Relaxed structures: P213 PtAl(100) on Ia-3 In2O3(100)

4 cells of PtAl(100) on 1 of In2O3(100), with [010] along [001]; the film is strained by +4.2% and +4.2% in the plane and −3.4% along its normal. The learned potential PET-MAD placed the film on the substrate, for up to three pairs of terminations. DFT then relaxed up to 6 Å on each side of the interface, with the rest of the substrate held and the rest of the film rigid, and the same atoms of each slab alone.

The interface (40 Al, 64 In, 96 O and 40 Pt atoms), relaxed in r2SCAN+rVV10:
240
Lattice="10.1503 0 0 0 10.1503 0 0 0 46.08" pbc="T T F"
O 9.063 6.175 6.665
In 9.81 7.582 7.874
In 8.007 5.124 8.083
In 4.911 7.549 8.192
O 1.586 8.314 8.317
In 2.464 0.05 8.406
O 6.762 7.004 8.426
O 3.758 1.6 8.77
O 9.254 3.575 8.88
O 6.848 0.972 8.964
O 3.711 6.112 8.971
O 8.887 9.05 8.962
O 6.502 4.15 9.154
O 4.015 9.008 9.272
O 1.096 1.173 9.415
O 9.12 6.37 9.544
In 7.719 2.528 9.991
In 5.231 0.528 10.106
In 2.558 7.486 10.219
In 2.567 2.405 10.336
In 5.186 5.231 10.304
In 7.685 7.775 10.268
In 10.044 4.728 10.416
In 10.078 9.917 10.39
O 3.969 3.799 11.208
O 1.167 6.225 11.227
O 6.163 8.992 11.187
O 9.011 1.278 11.279
O 6.661 6.248 11.524
O 1.588 8.976 11.471
O 3.58 1.018 11.586
O 6.303 1.668 11.647
O 1.238 3.496 11.579
O 8.538 3.937 11.65
O 3.912 6.586 11.672
O 8.939 8.676 11.804
In 7.537 0.091 12.45
In 2.576 5.068 12.458
In 4.767 2.494 12.807
In 9.784 2.545 12.805
In 0.34 7.61 12.787
In 5.429 7.638 12.756
In 7.593 5.089 13.123
In 2.547 10.12 13.112
O 1.201 1.568 13.885
O 6.276 3.507 13.885
O 8.949 6.643 13.885
O 3.874 8.582 13.885
O 8.582 1.111 13.976
O 3.507 3.964 13.976
O 1.568 6.186 13.976
O 6.643 9.04 13.976
O 3.964 1.201 14.343
O 9.04 3.874 14.343
O 6.186 6.276 14.343
O 1.111 8.949 14.343
In 0 0.34 15.312
In 2.538 2.538 15.312
In 7.613 2.538 15.312
In 5.075 4.735 15.312
In 0 5.415 15.312
In 2.538 7.613 15.312
In 7.613 7.613 15.312
In 5.075 9.81 15.312
O 6.186 1.201 16.282
O 1.111 3.874 16.282
O 3.964 6.276 16.282
O 9.04 8.949 16.282
O 1.568 1.111 16.649
O 6.643 3.964 16.649
O 8.582 6.186 16.649
O 3.507 9.04 16.649
O 8.949 1.568 16.739
O 3.874 3.507 16.739
O 1.201 6.643 16.739
O 6.276 8.582 16.739
In 7.613 0 17.51
In 2.538 5.075 17.51
In 0.34 2.538 17.85
In 5.415 2.538 17.85
In 4.735 7.613 17.85
In 9.81 7.613 17.85
In 2.538 0 18.19
In 7.613 5.075 18.19
O 3.874 1.568 18.961
O 8.949 3.507 18.961
O 6.276 6.643 18.961
O 1.201 8.582 18.961
O 6.643 1.111 19.051
O 1.568 3.964 19.051
O 3.507 6.186 19.051
O 8.582 9.04 19.051
O 1.111 1.201 19.418
O 6.186 3.874 19.418
O 9.04 6.276 19.418
O 3.964 8.949 19.418
In 5.075 0.34 20.387
In 2.538 2.538 20.387
In 7.613 2.538 20.387
In 0 4.735 20.387
In 5.075 5.415 20.387
In 2.538 7.613 20.387
In 7.613 7.613 20.387
In 0 9.81 20.387
O 9.04 1.201 21.357
O 3.964 3.874 21.357
O 1.111 6.276 21.357
O 6.186 8.949 21.357
O 3.507 1.111 21.724
O 8.582 3.964 21.724
O 6.643 6.186 21.724
O 1.568 9.04 21.724
O 6.276 1.568 21.814
O 1.201 3.507 21.814
O 3.874 6.643 21.814
O 8.949 8.582 21.814
In 7.595 0.02 22.582
In 2.532 5.08 22.561
In 4.73 2.527 22.891
In 9.832 2.538 22.917
In 0.341 7.634 22.949
In 5.384 7.656 22.903
In 7.636 5.087 23.266
In 2.552 10.129 23.282
O 6.281 3.522 23.913
O 8.578 1.155 24.078
O 1.214 1.548 24.087
O 3.477 3.929 24.058
O 1.563 6.216 24.112
O 3.862 8.568 24.081
O 6.569 9.112 24.149
O 8.969 6.643 24.226
O 6.205 6.355 24.403
O 3.998 1.178 24.473
O 9.114 3.907 24.462
O 1.105 8.952 24.519
In 5.057 4.82 25.277
In 10.101 0.353 25.44
In 2.632 2.497 25.448
In 7.594 2.555 25.404
In 0.122 5.386 25.433
In 7.553 7.7 25.41
In 2.526 7.607 25.529
In 5.034 9.811 25.555
O 3.755 6.121 26.282
O 8.878 9.034 26.302
O 1.231 3.867 26.389
O 6.918 4.347 26.362
O 6.294 1.104 26.469
O 4.125 3.42 26.738
O 3.32 9.228 26.712
O 9.015 1.677 26.818
O 1.581 1.193 26.941
O 0.972 6.676 27.015
O 6.284 8.162 27.057
In 2.673 4.922 27.605
In 7.644 10.124 27.623
Al 2.322 10.054 27.867
In 0.34 2.648 28.026
In 5.933 3.623 27.962
Al 6.3 7.497 28.727
Al 0.949 7.138 28.78
O 2.739 6.813 29.025
Pt 8.822 8.287 29.391
Pt 3.836 8.712 29.501
Pt 8.283 3.154 29.562
Pt 3.763 3.273 29.608
Al 6.235 1.815 29.885
Pt 0.86 4.513 29.957
Pt 6.181 5.268 30.023
Al 8.702 5.736 29.978
Pt 1.145 9.627 29.999
Al 8.849 0.603 30.174
Al 3.48 0.835 30.239
Al 3.592 5.75 30.182
Pt 6.3 9.58 30.195
Al 2.385 3.14 31.63
Pt 0.171 7.212 31.584
Al 7.734 8.108 31.624
Al 2.575 8.248 31.642
Pt 0.001 2.18 31.707
Pt 5.136 7.266 31.666
Al 7.49 3.236 31.835
Pt 5.053 2.212 31.927
Al 0.012 4.742 32.404
Al 5.09 4.782 32.448
Al 0.067 9.763 32.436
Al 5.093 9.771 32.449
Pt 2.513 0.609 32.53
Pt 7.672 0.583 32.489
Pt 2.53 5.669 32.458
Pt 7.685 5.704 32.497
Al 1.029 2.207 34.005
Pt 3.463 3.225 34.003
Pt 8.649 3.173 34.029
Al 1.052 7.284 33.974
Al 6.129 7.284 33.994
Pt 3.571 8.237 33.99
Pt 8.652 8.231 33.994
Al 6.188 2.175 34.096
Al 3.573 0.623 34.826
Al 8.649 0.623 34.826
Pt 1 4.738 34.836
Pt 6.075 4.738 34.836
Al 3.573 5.698 34.826
Al 8.649 5.698 34.826
Pt 1 9.813 34.836
Pt 6.075 9.813 34.836
Pt 0.043 2.21 36.317
Pt 5.118 2.21 36.317
Al 2.531 3.169 36.337
Al 7.606 3.169 36.337
Pt 0.043 7.285 36.317
Pt 5.118 7.285 36.317
Al 2.531 8.244 36.337
Al 7.606 8.244 36.337
Pt 2.565 0.663 37.107
Pt 7.64 0.663 37.107
Al 5.024 4.726 37.14
Al 10.099 4.726 37.14
Pt 2.565 5.738 37.107
Pt 7.64 5.738 37.107
Al 5.024 9.801 37.14
Al 10.099 9.801 37.14
Pt 3.48 3.146 38.685
Pt 8.555 3.146 38.685
Pt 3.48 8.221 38.685
Pt 8.555 8.221 38.685
Al 0.98 2.246 38.779
Al 6.055 2.246 38.779
Al 0.98 7.321 38.779
Al 6.055 7.321 38.779
Pt 0.98 4.812 39.35
Pt 6.056 4.812 39.35
Pt 0.98 9.887 39.35
Pt 6.056 9.887 39.35
Al 3.621 0.585 39.404
Al 8.697 0.585 39.404
Al 3.621 5.66 39.404
Al 8.697 5.66 39.404

The strained slab of P213 PtAl(100) alone (40 Al and 40 Pt atoms), relaxed in r2SCAN+rVV10:
80
Lattice="10.1503 0 0 0 10.1503 0 0 0 23.04" pbc="T T F"
Al 6.221 7.322 6.55
Al 1.146 2.247 6.55
Al 6.221 2.247 6.55
Pt 3.557 3.118 6.613
Pt 8.632 3.117 6.613
Al 1.146 7.322 6.55
Pt 3.557 8.193 6.613
Pt 8.633 8.193 6.613
Al 3.55 0.575 7.137
Al 8.625 0.575 7.137
Al 3.55 5.65 7.137
Al 8.625 5.65 7.137
Pt 0.98 4.774 7.247
Pt 6.055 4.775 7.247
Pt 0.98 9.85 7.247
Pt 6.055 9.849 7.247
Pt 0.064 2.162 8.828
Pt 5.139 2.162 8.829
Al 2.513 3.178 8.812
Al 7.588 3.178 8.812
Pt 0.064 7.237 8.829
Pt 5.139 7.237 8.828
Al 2.513 8.253 8.812
Al 7.588 8.253 8.812
Pt 2.612 0.612 9.601
Pt 7.687 0.612 9.601
Al 0.017 4.733 9.575
Al 5.092 4.733 9.575
Pt 2.612 5.687 9.601
Pt 7.687 5.687 9.601
Al 0.017 9.808 9.575
Al 5.092 9.808 9.575
Al 1.077 2.193 11.124
Al 6.152 2.193 11.125
Pt 3.567 3.156 11.114
Pt 8.642 3.156 11.114
Al 1.077 7.268 11.125
Al 6.152 7.268 11.124
Pt 3.567 8.231 11.113
Pt 8.642 8.231 11.114
Al 3.599 0.617 11.935
Al 8.674 0.617 11.935
Pt 1.025 4.732 11.945
Pt 6.1 4.732 11.945
Al 3.599 5.692 11.935
Al 8.674 5.692 11.935
Pt 1.025 9.807 11.945
Pt 6.1 9.807 11.945
Pt 0.068 2.204 13.426
Pt 5.143 2.204 13.426
Al 2.556 3.163 13.447
Al 7.631 3.163 13.447
Pt 0.068 7.279 13.426
Pt 5.143 7.279 13.426
Al 2.556 8.238 13.447
Al 7.631 8.238 13.447
Pt 2.59 0.656 14.216
Pt 7.665 0.656 14.216
Al 5.049 4.719 14.25
Al 10.124 4.719 14.25
Pt 2.59 5.732 14.216
Pt 7.665 5.732 14.216
Al 5.049 9.795 14.25
Al 10.124 9.795 14.25
Pt 3.505 3.14 15.795
Pt 8.58 3.14 15.795
Pt 3.505 8.215 15.795
Pt 8.58 8.215 15.795
Al 1.005 2.24 15.889
Al 6.08 2.24 15.889
Al 1.005 7.315 15.889
Al 6.08 7.315 15.889
Al 3.646 0.579 16.513
Al 8.722 0.579 16.513
Pt 1.005 4.806 16.459
Pt 6.081 4.806 16.459
Al 3.646 5.654 16.513
Al 8.722 5.654 16.513
Pt 1.005 9.881 16.459
Pt 6.081 9.881 16.459

The interface (40 Al, 64 In, 96 O and 40 Pt atoms), relaxed in r2SCAN+rVV10:
240
Lattice="10.1503 0 0 0 10.1503 0 0 0 48" pbc="T T F"
O 6.409 3.886 7.358
O 8.836 6.259 7.357
In 5.575 2.577 8.566
In 7.619 5.078 8.59
In 9.663 7.572 8.567
In 2.544 0 9.119
O 3.721 1.761 9.26
O 1.368 8.387 9.258
O 6.556 1.081 9.625
O 8.963 3.626 9.601
O 6.267 6.527 9.598
O 8.681 9.07 9.621
O 1.162 1.143 10.105
O 3.92 9.009 10.111
O 6.185 3.774 10.208
O 9.039 6.376 10.205
In 7.704 2.471 10.87
In 7.526 7.684 10.868
In 5.189 0.315 10.972
In 2.545 2.448 11.022
In 5.3 5.39 11.05
In 2.536 7.704 11.023
In 10.041 9.839 10.972
In 9.93 4.764 11.053
O 3.901 3.886 11.886
O 1.177 6.267 11.887
O 9.044 1.218 11.971
O 6.186 8.935 11.972
O 1.169 3.529 12.225
O 3.909 6.622 12.225
O 3.561 1.08 12.277
O 1.516 9.072 12.277
O 6.309 1.545 12.429
O 8.54 3.906 12.404
O 6.691 6.246 12.403
O 8.921 8.608 12.428
In 2.538 5.075 13.133
In 7.613 0.001 13.188
In 4.769 2.532 13.491
In 9.796 2.534 13.508
In 0.306 7.62 13.492
In 5.43 7.617 13.507
In 2.538 0 13.851
In 7.613 5.076 13.881
O 1.201 1.568 14.609
O 6.276 3.507 14.609
O 8.949 6.643 14.609
O 3.874 8.582 14.609
O 8.582 1.111 14.7
O 3.507 3.964 14.7
O 1.568 6.186 14.7
O 6.643 9.04 14.7
O 3.964 1.201 15.066
O 9.04 3.874 15.066
O 6.186 6.276 15.066
O 1.111 8.949 15.066
In 0 0.34 16.036
In 2.538 2.538 16.036
In 7.613 2.538 16.036
In 5.075 4.735 16.036
In 0 5.415 16.036
In 2.538 7.613 16.036
In 7.613 7.613 16.036
In 5.075 9.81 16.036
O 6.186 1.201 17.006
O 1.111 3.874 17.006
O 3.964 6.276 17.006
O 9.04 8.949 17.006
O 1.568 1.111 17.373
O 6.643 3.964 17.373
O 8.582 6.186 17.373
O 3.507 9.04 17.373
O 8.949 1.568 17.463
O 3.874 3.507 17.463
O 1.201 6.643 17.463
O 6.276 8.582 17.463
In 7.613 0 18.233
In 2.538 5.075 18.233
In 0.34 2.538 18.574
In 5.415 2.538 18.574
In 4.735 7.613 18.574
In 9.81 7.613 18.574
In 2.538 0 18.914
In 7.613 5.075 18.914
O 3.874 1.568 19.684
O 8.949 3.507 19.684
O 6.276 6.643 19.684
O 1.201 8.582 19.684
O 6.643 1.111 19.775
O 1.568 3.964 19.775
O 3.507 6.186 19.775
O 8.582 9.04 19.775
O 1.111 1.201 20.142
O 6.186 3.874 20.142
O 9.04 6.276 20.142
O 3.964 8.949 20.142
In 5.075 0.34 21.111
In 2.538 2.538 21.111
In 7.613 2.538 21.111
In 0 4.735 21.111
In 5.075 5.415 21.111
In 2.538 7.613 21.111
In 7.613 7.613 21.111
In 0 9.81 21.111
O 9.04 1.201 22.081
O 3.964 3.874 22.081
O 1.111 6.276 22.081
O 6.186 8.949 22.081
O 3.507 1.111 22.448
O 8.582 3.964 22.448
O 6.643 6.186 22.448
O 1.568 9.04 22.448
O 6.276 1.568 22.538
O 1.201 3.507 22.538
O 3.874 6.643 22.538
O 8.949 8.582 22.538
In 7.613 0.002 23.276
In 2.538 5.078 23.274
In 4.705 2.525 23.658
In 9.848 2.525 23.651
In 0.367 7.637 23.656
In 5.382 7.63 23.653
In 2.524 0.022 23.995
In 7.619 5.091 24.004
O 8.647 1.09 24.781
O 1.229 1.607 24.812
O 3.446 3.934 24.791
O 1.624 6.231 24.792
O 3.836 8.59 24.751
O 6.587 9.071 24.783
O 6.243 3.55 24.863
O 8.985 6.641 24.891
O 3.953 1.201 25.199
O 6.242 6.274 25.247
O 1.086 8.991 25.196
O 9.01 3.903 25.252
In 7.573 2.394 26.033
In 4.907 4.809 26.078
In 0.167 5.375 26.09
In 7.66 7.798 26.073
In 5.013 9.813 26.213
In 0.05 0.368 26.257
In 2.608 2.448 26.34
In 2.474 7.754 26.288
O 6.267 1.122 26.991
O 4.006 6.382 27.143
O 8.925 9.103 27.09
O 1.081 3.859 27.273
O 3.909 3.638 27.506
O 1.108 6.618 27.488
O 1.477 1.155 27.633
O 8.855 1.76 27.573
O 6.36 8.428 27.581
O 3.566 9.074 27.566
In 2.54 5.181 28.179
In 7.572 0.064 28.271
In 0.249 2.503 28.721
In 4.749 7.752 28.702
O 2.984 6.849 29.687
O 2.809 4.375 30.144
Al 1.956 8.077 30.466
Pt 1.413 0.394 30.592
Pt 6.525 0.515 30.621
Al 7.24 3.049 30.57
Al 2.527 2.737 30.718
Pt 6.261 5.613 30.716
Al 7.386 8.191 30.671
Pt 0.728 5.645 30.917
Al 3.696 5.703 31.043
Al 3.92 0.329 31.236
Al 8.978 0.444 31.288
Pt 9.792 2.944 31.276
Al 8.622 5.392 31.35
Pt 4.993 8.186 31.422
Pt 9.788 8.163 31.406
Pt 4.923 2.691 31.522
Al 1.264 4.415 32.932
Al 6.34 4.45 32.911
Pt 2.321 7.084 32.86
Al 1.341 9.55 32.87
Al 6.446 9.599 32.946
Pt 2.257 1.974 33.006
Pt 7.461 1.976 32.954
Pt 7.425 7.086 32.98
Pt 3.818 4.567 33.594
Al 9.911 1.961 33.709
Al 4.802 7.012 33.671
Al 9.924 7 33.66
Pt 3.838 9.57 33.728
Al 4.786 1.886 33.776
Pt 8.902 4.482 33.76
Pt 8.951 9.627 33.763
Pt 1.308 0.399 35.236
Pt 6.409 0.441 35.249
Pt 1.336 5.516 35.217
Pt 6.367 5.499 35.221
Al 2.284 8.076 35.24
Al 2.307 3.045 35.262
Al 7.351 3.004 35.255
Al 7.358 8.093 35.263
Al 3.869 0.452 36.059
Al 8.945 0.452 36.059
Pt 4.829 2.953 36.068
Pt 9.905 2.953 36.068
Al 3.869 5.527 36.059
Al 8.945 5.527 36.059
Pt 4.829 8.028 36.068
Pt 9.905 8.028 36.068
Pt 2.282 1.997 37.55
Pt 7.358 1.997 37.55
Al 1.323 4.485 37.57
Al 6.398 4.485 37.57
Pt 2.282 7.072 37.55
Pt 7.358 7.072 37.55
Al 1.323 9.56 37.57
Al 6.398 9.56 37.57
Pt 3.83 4.518 38.34
Pt 8.905 4.518 38.34
Pt 3.83 9.593 38.34
Pt 8.905 9.593 38.34
Al 4.842 1.902 38.373
Al 9.917 1.902 38.373
Al 4.842 6.977 38.373
Al 9.917 6.977 38.373
Pt 1.346 0.358 39.918
Pt 6.422 0.358 39.918
Pt 1.346 5.434 39.918
Pt 6.422 5.434 39.918
Al 2.247 2.933 40.012
Al 7.322 2.933 40.012
Al 2.247 8.008 40.012
Al 7.322 8.008 40.012
Al 3.907 0.5 40.636
Al 8.982 0.5 40.636
Pt 4.756 2.934 40.583
Pt 9.831 2.934 40.583
Al 3.907 5.575 40.636
Al 8.982 5.575 40.636
Pt 4.756 8.009 40.583
Pt 9.831 8.009 40.583
